Relaxed surfaces of ReAl11N24Ga12 (R3)

Miller indices refer to the conventional cell with roughly a = 10.9 Å, c = 15.3 Å. A slab's termination, or an adsorbate's site, needn't be the most stable one. Unless it was free, the lattice is the bulk crystal's, which may come from another functional.

A (11-20) slab (22 Al, 24 Ga, 48 N and 2 Re atoms), relaxed in r2SCAN with the first 48 atoms held:
96
Lattice="8.1149 0 0 1.4613 11.8923 0 0 0 23.6785" pbc="T T F"
N 6.397 0.616 9.937
N 2.43 10.345 9.936
Ga 2.801 0.992 10.027
N 4.04 2.537 10.016
Ga 0.369 2.95 10.034
N 1.605 4.498 10.043
Ga 6.031 4.987 10.027
N 7.267 6.523 10.046
Ga 3.587 6.955 10.026
N 4.836 8.48 10.017
Ga 1.14 8.888 9.994
Ga 6.712 10.935 9.987
N 1.157 1.437 10.932
Al 5.628 2.038 10.928
N 6.844 3.484 10.931
Al 3.194 3.966 10.932
N 4.386 5.446 10.932
Al 0.74 5.939 10.937
N 1.936 7.406 10.94
Al 6.42 7.973 10.932
N 7.639 9.486 10.932
Al 3.972 9.903 10.938
N 5.107 11.395 10.945
Re 9.388 11.659 10.932
N 5.307 1.542 12.75
Ga 1.589 1.967 12.735
N 2.841 3.503 12.737
Ga 4.808 5.972 12.744
N 6.032 7.517 12.734
Ga 4.071 0.017 12.757
Ga 7.263 3.981 12.757
N 8.497 5.508 12.765
Ga 2.34 7.945 12.757
N 3.565 9.48 12.755
Ga 7.979 9.915 12.817
N 9.202 11.427 12.924
N 5.606 4.451 13.645
Al 2.003 4.957 13.624
Al 7.618 6.967 13.63
N 2.437 0.498 13.682
Al 6.88 1.027 13.703
N 8.07 2.474 13.655
Al 4.421 2.975 13.656
N 3.17 6.443 13.658
N 8.818 8.407 13.67
Al 5.146 8.926 13.677
N 6.327 10.405 13.686
Al 2.728 10.908 13.718
N 5.271 1.537 7.337
N 3.552 9.421 7.336
N 2.819 3.512 7.392
N 8.474 5.484 7.411
N 6.004 7.445 7.389
N 9.204 11.429 7.417
Ga 4.158 0.128 7.489
Ga 1.697 2.108 7.516
Ga 7.344 4.087 7.522
Ga 4.871 6.049 7.516
Ga 2.414 8.03 7.5
Ga 8.072 10.026 7.523
N 2.41 0.462 8.126
Al 6.862 1.008 8.074
N 8.058 2.449 8.134
Al 4.402 2.955 8.133
Al 7.591 6.913 8.14
N 8.775 8.38 8.128
Al 5.135 8.889 8.108
N 6.309 10.366 8.115
Al 2.712 10.876 8.07
N 5.593 4.423 8.159
Al 1.942 4.931 8.16
N 3.128 6.407 8.163
N 1.615 4.396 15.448
N 7.142 6.481 15.449
N 6.485 0.507 15.537
N 4.044 2.481 15.513
Ga 3.575 6.855 15.537
N 4.742 8.433 15.523
Ga 9.131 8.918 15.546
N 2.301 10.394 15.543
Ga 2.799 0.957 15.601
Ga 8.456 2.916 15.599
Ga 5.971 4.91 15.592
Ga 6.704 10.872 15.603
Al 0.062 0.08 16.138
Al 5.723 2.071 16.149
Re 0.88 6.12 16.11
Al 3.253 4.015 16.171
Al 6.429 8.002 16.173
Al 3.991 9.994 16.168
N 1.165 1.426 16.405
N 6.821 3.429 16.367
N 4.338 5.394 16.408
N 7.532 9.371 16.396
N 5.081 11.356 16.416
N 1.954 7.47 16.531

A (11-20) slab (22 Al, 24 Ga, 48 N and 2 Re atoms), relaxed in r2SCAN with the first 48 atoms held:
96
Lattice="8.1149 0 0 1.4613 11.8923 0 0 0 23.7756" pbc="T T F"
Ga 4.071 0.017 10.08
N 5.307 1.542 10.074
Ga 1.589 1.967 10.059
N 2.841 3.503 10.061
Ga 7.263 3.981 10.081
N 8.497 5.508 10.089
Ga 4.808 5.972 10.068
N 6.032 7.517 10.057
Ga 2.34 7.945 10.08
N 3.565 9.48 10.079
Ga 7.979 9.915 10.14
N 9.202 11.427 10.248
Al 2.003 4.957 10.948
N 2.437 0.498 11.006
Al 6.88 1.027 11.027
N 8.07 2.474 10.979
Al 4.421 2.975 10.98
N 5.606 4.451 10.969
N 3.17 6.443 10.981
Al 7.618 6.967 10.953
N 8.818 8.407 10.994
Al 5.146 8.926 11.001
N 6.327 10.405 11.009
Al 2.728 10.908 11.042
N 1.699 4.399 12.734
N 7.127 6.563 12.734
N 6.536 0.577 12.843
Ga 2.856 1.009 12.824
N 4.106 2.534 12.815
Ga 0.409 2.942 12.791
Ga 5.982 4.988 12.784
Ga 3.532 6.938 12.825
N 4.771 8.483 12.814
Ga 1.099 8.897 12.832
N 2.335 10.444 12.84
Ga 6.761 10.934 12.824
N 1.206 1.46 13.737
Al 5.69 2.027 13.73
N 6.908 3.54 13.73
Al 3.241 3.957 13.735
N 4.376 5.449 13.742
Re 8.658 5.713 13.73
N 1.888 7.383 13.73
Al 6.359 7.984 13.726
N 7.575 9.43 13.728
Al 3.925 9.912 13.73
N 5.116 11.393 13.73
Al 1.471 11.885 13.734
Ga 6.565 10.78 6.716
N 6.501 0.59 7.445
N 4.014 2.494 7.447
Ga 2.92 1.052 7.548
N 1.571 4.459 7.466
N 7.273 6.521 7.474
N 4.811 8.481 7.466
Ga 1.12 8.916 7.528
N 2.316 10.362 7.453
Ga 0.443 3.059 7.577
Ga 6.139 5.116 7.573
Ga 3.704 7.07 7.579
N 1.107 1.375 8.182
Al 5.576 2.008 8.244
N 6.806 3.447 8.192
Al 3.177 3.938 8.179
N 4.375 5.413 8.189
Al 0.732 5.914 8.201
N 1.945 7.367 8.203
Al 6.426 7.998 8.205
N 7.621 9.491 8.246
Al 3.987 9.92 8.239
N 5.117 11.384 8.242
Re 9.346 11.724 8.188
N 5.273 1.52 15.557
N 2.792 3.502 15.567
N 6.028 7.466 15.569
Ga 2.305 7.895 15.625
N 3.556 9.443 15.567
Ga 7.966 9.887 15.646
N 9.205 11.415 15.567
Ga 5.494 11.866 15.642
Ga 1.559 1.954 15.659
Ga 4.782 5.925 15.656
Ga 7.207 3.914 15.757
N 8.422 5.421 15.77
Al 6.947 1.06 16.195
Al 4.471 3.056 16.202
Al 2.072 5.084 16.234
Al 7.72 7.075 16.232
Al 5.241 9.026 16.197
Al 2.781 11.001 16.194
N 2.413 0.476 16.461
N 8.045 2.406 16.486
N 5.555 4.417 16.48
N 3.168 6.447 16.47
N 8.821 8.43 16.47
N 6.339 10.39 16.457

A (0001) slab (33 Al, 36 Ga, 72 N and 3 Re atoms), relaxed in r2SCAN with the first 48 atoms held:
144
Lattice="10.9473 0 0 -5.4737 9.4807 0 0 0 27.874" pbc="T T F"
N -0.996 4.596 12.35
N 1.992 6.321 12.35
N -0.996 8.045 12.35
N 1.805 0.015 12.367
N 4.559 1.608 12.406
N 10.031 1.556 12.367
N 7.275 3.144 12.406
N 1.818 3.166 12.387
N 4.587 4.729 12.406
N -3.64 6.323 12.387
N 4.584 7.91 12.367
N 1.823 9.472 12.387
Re 0 6.32 12.647
Al 0 0 12.95
Al 2.724 1.578 12.948
Al 8.219 1.57 12.948
Al 5.478 6.333 12.948
Al 5.479 0.042 12.973
Al -0.004 3.106 12.975
Al 5.474 3.16 13.005
Al 2.771 4.714 12.973
Al 8.171 4.724 12.973
Al -2.782 7.931 12.975
Al 2.786 7.924 12.975
N 2.713 1.575 14.84
N 8.227 1.562 14.84
N 2.723 4.734 14.846
N -2.736 4.756 14.846
N 0 6.32 14.792
N 5.481 6.344 14.84
N 0.013 9.472 14.846
N 0 0 14.85
N -0.001 3.146 14.864
N 5.474 3.16 14.947
N -2.748 7.909 14.864
N 2.75 7.906 14.864
Ga 1.812 0 15.525
Ga 7.298 0 15.514
Ga 4.528 1.53 15.495
Ga -0.905 1.569 15.525
Ga 1.825 3.16 15.514
Ga 7.358 3.156 15.495
Ga -0.898 4.757 15.476
Ga 4.535 4.794 15.495
Ga -3.649 6.32 15.514
Ga 1.803 6.324 15.476
Ga -0.905 7.88 15.476
Ga 4.568 7.912 15.525
N 7.301 0.007 7.362
N -0.874 1.516 7.436
N 4.563 1.573 7.448
N 1.829 3.155 7.362
N 7.304 3.165 7.448
N 4.554 4.743 7.448
Al 0 6.32 7.379
N 7.291 6.319 7.362
N 4.598 7.965 7.436
N -3.723 9.48 7.436
N -0.897 4.773 7.677
N 1.789 6.317 7.677
N -0.892 7.871 7.677
Re 0 0 7.823
Al 5.514 0.048 7.752
Al 8.093 1.573 7.812
Al 2.79 1.686 7.812
Al 0.095 3.2 7.802
Al 5.474 3.16 7.789
Al 2.758 4.681 7.752
Al 8.148 4.752 7.752
Al 5.539 6.222 7.812
Al -2.75 7.798 7.802
Al 2.655 7.963 7.802
N 0 0 9.758
N 5.503 0.047 9.791
N 2.729 1.566 9.784
N 8.226 1.58 9.784
N 0.027 3.108 9.761
N 5.474 3.16 9.802
N 2.763 4.691 9.791
N 8.155 4.742 9.791
Ga -0.918 4.756 9.844
Ga 1.814 6.308 9.844
N 5.466 6.334 9.784
N -2.796 7.903 9.761
Ga -0.896 7.898 9.844
N 2.769 7.95 9.761
Ga 1.894 0.004 10.416
Ga 7.301 0.01 10.381
Ga 4.566 1.598 10.368
Ga 9.997 1.638 10.416
Ga 1.832 3.152 10.381
Ga 7.281 3.155 10.368
Ga 4.575 4.728 10.368
Ga 7.288 6.318 10.381
Ga 4.531 7.839 10.416
N 0 6.32 10.504
N 7.28 0.032 17.506
N 4.506 1.486 17.466
N -0.886 1.563 17.502
N 1.861 3.16 17.506
N 7.407 3.159 17.466
N -0.883 4.761 17.471
N 4.508 4.835 17.466
N 1.792 6.335 17.471
N 7.28 6.289 17.506
N -0.909 7.865 17.471
N 4.563 7.932 17.502
N -3.677 9.467 17.502
Re 5.474 3.16 17.869
Al 0.004 3.164 17.993
Al -2.735 7.895 17.993
Al 2.731 7.902 17.993
Al 2.699 1.528 18.091
Al 8.275 1.574 18.091
Al -2.667 4.747 18.078
Al 2.696 4.797 18.078
Al 5.447 6.379 18.091
Al -0.029 9.417 18.078
Al 0 0 18.183
Al 0 6.32 18.163
N 5.474 3.16 19.754
N 0.04 3.163 19.858
N -2.754 7.864 19.858
N 2.714 7.934 19.858
N 5.427 0.003 19.979
N 2.762 1.548 19.991
N 8.226 1.618 19.991
N 8.231 4.699 19.979
N 2.762 4.779 19.979
N 5.433 6.315 19.991
N 0 6.32 20.147
N 0 0 20.164
Ga 7.277 0.028 20.263
Ga 1.859 3.165 20.263
Ga 7.285 6.288 20.263
Ga -0.902 1.699 20.784
Ga 4.609 1.66 20.8
Ga 7.205 3.162 20.8
Ga -0.901 4.627 20.783
Ga 4.606 4.659 20.8
Ga 1.917 6.387 20.783
Ga 4.453 7.85 20.784
Ga -1.016 7.948 20.783
Ga -3.551 9.412 20.784

A (10-10) slab (44 Al, 48 Ga, 96 N and 4 Re atoms), relaxed in r2SCAN with the first 72 atoms held:
192
Lattice="10.9473 0 0 0 15.2686 0 0 0 27.215" pbc="T T F"
Al 5.474 0.003 12.026
N 5.474 1.903 12.026
N 10.935 1.899 12.018
Ga 3.662 2.577 12.026
Ga 9.123 2.567 12.026
N 3.672 4.549 12.01
N 9.13 4.53 12.032
Al 0.004 5.117 11.972
Al 5.474 5.147 12.026
N 0.001 7.006 12.012
N 5.474 7.09 12.026
Ga 3.589 7.637 12.022
Ga 9.123 7.656 12.026
N 3.482 9.582 12.026
N 9.114 9.619 12.029
Re 5.474 9.879 12.026
Al 10.943 10.18 12.038
N 5.474 12.024 12.026
N 10.94 12.072 12.05
Ga 3.671 12.708 12.03
Ga 9.123 12.746 12.026
N 3.668 14.689 12.042
N 9.125 14.709 12.017
Al 10.942 0.025 12.069
N 0.996 4.492 13.462
Al 2.749 0 13.604
Al 8.202 0 13.597
N 2.761 1.893 13.601
N 8.194 1.893 13.588
Ga 0.946 2.548 13.557
Ga 6.379 2.577 13.595
N 6.36 4.549 13.595
Al 2.776 5.115 13.59
Al 8.176 5.115 13.58
N 2.736 6.988 13.622
N 8.224 6.988 13.6
Ga 0.898 7.619 13.623
N 0.889 9.599 13.615
Al 2.688 10.207 13.63
Al 8.256 10.207 13.637
N 2.724 12.096 13.612
N 8.222 12.096 13.615
Ga 6.379 12.708 13.586
Ga 0.906 12.756 13.618
N 0.915 14.728 13.635
N 6.39 14.689 13.582
Ga 6.412 7.637 13.66
N 6.47 9.582 13.751
Al 5.478 0.028 15.132
Al 0 0.058 15.186
N 5.475 1.916 15.172
N 0 2 15.186
Ga 9.063 2.548 15.182
Ga 3.649 2.567 15.186
N 3.64 4.53 15.189
N 8.956 4.492 15.187
Re 0 4.79 15.186
Al 5.469 5.09 15.199
N 0 6.935 15.186
N 5.466 6.983 15.21
Ga 9.144 7.619 15.19
Ga 3.649 7.656 15.186
N 3.651 9.619 15.177
N 9.142 9.599 15.202
Al 0 10.182 15.186
Al 5.468 10.205 15.229
N 0 12.082 15.186
N 5.461 12.078 15.178
Ga 3.649 12.746 15.187
Ga 9.136 12.756 15.186
N 3.656 14.709 15.193
N 9.146 14.728 15.17
N 8.219 12.022 7.229
N 8.233 1.86 7.256
N 8.224 6.941 7.261
N 6.405 9.541 7.324
N 6.422 4.448 7.383
N 6.416 14.651 7.359
Al 8.042 0.099 7.478
Ga 6.573 2.638 7.483
Al 8.034 5.194 7.531
Ga 6.573 7.736 7.46
Al 8.023 10.279 7.515
Ga 6.585 12.841 7.469
N 0.144 2.02 8.686
Ga 9.221 7.615 8.747
Ga 9.231 12.692 8.704
N 5.456 1.864 8.832
Ga 9.154 2.525 8.78
Al 5.398 5.051 8.805
N 5.437 6.936 8.795
N 0.036 6.963 8.846
N 9.159 9.58 8.833
Al 5.406 10.177 8.751
N 5.455 12.054 8.802
N 9.104 14.65 8.83
Al 5.448 15.233 8.837
N 9.158 4.484 8.857
N 0.034 12.047 8.874
N 3.669 4.453 8.951
N 3.687 9.578 8.984
N 3.717 14.67 8.987
Re 10.826 0.297 9.107
Ga 3.755 2.643 9.068
Al 10.838 5.212 9.08
Ga 3.771 7.769 9.089
Al 10.831 10.3 9.098
Ga 3.773 12.865 9.083
N 6.469 9.578 10.311
N 8.205 1.95 10.426
Ga 0.926 2.538 10.446
N 0.914 4.483 10.425
Al 2.748 5.072 10.401
N 2.715 6.949 10.423
N 8.254 6.974 10.418
Ga 0.897 7.638 10.381
Ga 6.449 7.626 10.4
Al 2.704 10.196 10.399
Al 8.23 10.219 10.449
N 2.729 12.063 10.44
N 8.245 12.1 10.405
Ga 0.905 12.713 10.4
Al 2.773 15.236 10.434
Al 8.241 0.036 10.463
N 2.727 1.869 10.459
Ga 6.394 2.583 10.468
N 6.382 4.554 10.462
Al 8.192 5.091 10.475
N 0.896 9.589 10.451
Ga 6.422 12.732 10.474
N 0.949 14.67 10.53
N 6.419 14.712 10.464
Al 2.784 0.034 16.749
Ga 0.935 7.626 16.742
Al 2.712 10.193 16.741
Ga 0.957 12.773 16.743
N 0.943 14.748 16.745
N 6.43 14.661 16.676
N 2.761 1.933 16.791
N 8.188 1.854 16.785
Ga 0.952 2.547 16.812
Ga 6.387 2.533 16.767
N 6.364 4.483 16.775
Al 2.749 5.128 16.763
Al 8.179 5.104 16.82
N 2.764 7.007 16.798
N 8.19 6.976 16.779
Ga 6.369 7.642 16.832
N 0.922 9.6 16.751
N 6.393 9.59 16.777
Al 8.225 10.168 16.787
N 8.214 12.05 16.755
N 2.759 12.092 16.804
Ga 6.389 12.706 16.815
Al 8.246 15.231 16.796
N 0.985 4.502 16.908
Re 5.373 0.294 18.092
Ga 9.233 2.664 18.135
Al 5.358 5.219 18.13
Ga 9.237 7.781 18.133
Al 5.364 10.3 18.119
Ga 9.249 12.835 18.129
N 9.152 4.478 18.235
N 9.192 14.639 18.228
N 9.152 9.586 18.253
N 5.513 12.048 18.341
N 10.91 1.854 18.42
Ga 3.677 2.536 18.448
N 3.686 4.492 18.38
N 5.505 6.969 18.365
N 10.914 6.962 18.411
N 3.68 9.588 18.358
Al 10.895 10.155 18.383
N 10.946 12.045 18.378
N 3.639 14.653 18.375
Al 10.911 15.226 18.395
N 5.599 2.018 18.532
Al 10.87 5.086 18.468
Ga 3.741 7.626 18.464
Ga 3.764 12.693 18.502
Al 2.569 0.091 19.727
Al 2.548 5.206 19.696
Ga 1.104 7.757 19.736
Al 2.566 10.289 19.688
Ga 1.118 12.82 19.733
Ga 1.087 2.649 19.76
N 0.945 9.562 19.829
N 0.935 4.459 19.892
N 0.948 14.63 19.85
N 2.742 1.854 19.954
N 2.748 6.953 19.955
N 2.763 12.029 19.988

A (2-1-13) slab (33 Al, 36 Ga, 72 N and 3 Re atoms), relaxed in r2SCAN with the first 48 atoms held:
144
Lattice="8.1149 0 0 0.7307 17.4644 0 0 0 25.3161" pbc="T T F"
Al 5.146 0.458 11.009
Al 3.972 3.367 10.996
Al 2.733 6.328 10.987
Al 1.471 9.189 10.995
Al 8.341 12.087 11.046
N 2.43 4.459 11.07
Al 7.09 15.04 11.051
N 3.565 1.514 11.216
N 1.112 7.323 11.213
N 7.997 10.226 11.242
N 6.768 13.158 11.206
N 5.501 16.067 11.21
Ga 7.979 1.604 11.646
Ga 6.712 4.612 11.642
Ga 5.539 7.501 11.641
Ga 4.317 10.391 11.641
Ga 3.051 13.317 11.601
Ga 1.83 16.191 11.605
N 6.327 0.954 12.404
N 5.107 3.868 12.401
N 3.9 6.802 12.395
N 2.667 9.685 12.376
N 1.416 12.624 12.39
N 8.306 15.53 12.412
Re 1.273 3.969 12.645
Al 2.728 1.094 12.887
Al 8.349 7.007 12.879
Al 7.151 9.886 12.907
Al 5.883 12.794 12.862
Al 4.655 15.693 12.866
N 4.302 13.838 13.045
N 1.087 2.018 13.104
N 7.858 5.195 13.105
N 6.763 8.037 13.091
N 5.567 10.919 13.072
N 3.066 16.71 13.063
Ga 1.87 11.08 13.447
Ga 5.533 2.339 13.501
Ga 4.262 5.237 13.489
Ga 3.071 8.161 13.502
Ga 0.61 13.982 13.502
Ga 7.492 16.892 13.518
N 2.619 4.538 14.215
N 1.433 7.459 14.246
N 7.067 13.307 14.245
N 3.899 1.633 14.269
N 8.369 10.401 14.329
N 5.847 16.197 14.258
N 2.299 14.693 7.396
N 6.021 5.989 7.526
N 0.395 0.152 7.581
Al 0.592 1.922 7.594
N 7.372 3.102 7.638
Al 7.419 4.885 7.593
Al 6.191 7.771 7.615
N 4.826 8.914 7.559
Al 4.975 10.686 7.604
N 3.583 11.806 7.595
Al 3.72 13.572 7.644
Ga 8.136 11.76 7.75
Ga 6.707 15.109 7.746
Al 2.497 16.489 7.666
Ga 4.94 0.124 7.829
Ga 1.054 9.278 7.82
Ga 3.909 2.604 7.889
Ga 2.09 6.786 7.871
Re 0.87 14.094 8.544
N 2.051 2.522 8.571
N 0.745 5.52 8.574
N 6.399 11.28 8.627
N 5.135 14.209 8.611
N 7.592 8.368 8.681
N 3.918 17.063 8.669
Al 5.065 5.58 9.079
Al 3.917 8.537 9.14
Al 6.449 2.707 9.206
Al 2.715 11.392 9.186
Al 8.317 17.285 9.165
N 4.829 3.698 9.325
N 3.52 6.68 9.295
N 6.043 0.867 9.399
N 2.341 9.557 9.377
N 1.09 12.338 9.393
N 7.868 15.467 9.386
Ga 1.223 3.947 9.608
Ga 5.581 12.66 9.727
Ga 2.357 0.973 9.788
Ga 7.972 6.82 9.788
Ga 6.769 9.743 9.78
Ga 4.273 15.512 9.801
N 0.706 0.298 10.524
N 6.305 6.116 10.499
N 5.124 9.034 10.541
N 3.932 11.94 10.549
N 2.619 14.825 10.485
N 7.725 3.268 10.615
Al 3.429 13.534 14.691
Al 2.204 16.388 14.688
Al 0.159 1.77 14.797
Al 7.008 4.711 14.805
Al 5.922 7.643 14.756
Al 4.789 10.499 14.766
N 6.811 2.884 14.856
N 4.339 8.695 14.942
N 3.158 11.613 14.936
N 1.865 14.518 14.936
N 5.494 5.814 14.951
N 8.759 17.383 14.957
Ga 0.645 8.813 15.344
Ga 4.48 0.184 15.43
Ga 3.122 2.993 15.432
Ga 1.775 5.876 15.36
Ga 7.504 11.789 15.366
Ga 6.274 14.707 15.373
N 3.515 16.944 16.015
N 7.183 8.163 16.085
N 1.41 2.296 16.181
N 8.256 5.218 16.154
N 5.936 11.047 16.19
N 4.568 14.003 16.17
Al 3.428 8.119 16.542
Al 4.43 5.357 16.585
N 2.961 6.414 16.643
N 2.051 9.428 16.627
Re 2.244 11.244 16.644
N 0.815 12.377 16.631
N 4.353 3.572 16.693
Al 0.879 14.312 16.659
N 7.413 15.117 16.724
Al 7.776 16.907 16.749
N 5.699 0.658 16.756
Al 5.82 2.483 16.929
Ga 1.639 0.623 17.008
Ga 4.966 12.38 17.033
Ga 3.588 15.38 17.034
Ga 0.279 3.543 17.142
Ga 7.457 6.6 17.18
N 5.473 6.76 17.681
N 5.06 7.908 17.667
Ga 6.668 9.419 17.677
N 1.881 15.459 17.824
N 1.308 16.752 17.819
N 3.388 11.73 17.863
N 7.002 3.154 18.153
